Relaxed crystal structures

NbAl4 (Cmcm), relaxed in r2SCAN:
{"group": "Cmcm", "cell": {"a": 3.836, "b": 21.362, "c": 3.87}, "sites": [["Nb", "4c", 0, 0.8507, 0.25], ["Al", "4c", 0, 0.2499, 0.25], ["Al", "4c", 0, 0.651, 0.25], ["Al", "4c", 0, 0.0524, 0.25], ["Al", "4c", 0, 0.4524, 0.25]]}

NbAu4 (I4/m), relaxed in r2SCAN:
{"group": "I4/m", "cell": {"a": 6.514, "c": 4.118}, "sites": [["Nb", "2a", 0, 0, 0], ["Au", "8h", 0.2048, 0.3954, 0]]}

NbAu4 (I4/mmm), relaxed in r2SCAN:
{"group": "I4/mmm", "cell": {"a": 2.922, "c": 20.505}, "sites": [["Nb", "2a", 0, 0, 0], ["Au", "4e", 0, 0, 0.1995], ["Au", "4e", 0, 0, 0.4029]]}

NbCd4 (I4/mmm), relaxed in r2SCAN:
{"group": "I4/mmm", "cell": {"a": 2.961, "c": 22.833}, "sites": [["Nb", "2a", 0, 0, 0], ["Cd", "4e", 0, 0, 0.1989], ["Cd", "4e", 0, 0, 0.4033]]}

NbB4 (P63/mmc), relaxed in PBEsol:
{"group": "P6_3/mmc", "cell": {"a": 2.961, "c": 11.397}, "sites": [["Nb", "2c", "1/3", "2/3", 0.25], ["B", "4f", "1/3", "2/3", 0.456], ["B", "4f", "1/3", "2/3", 0.6059]]}
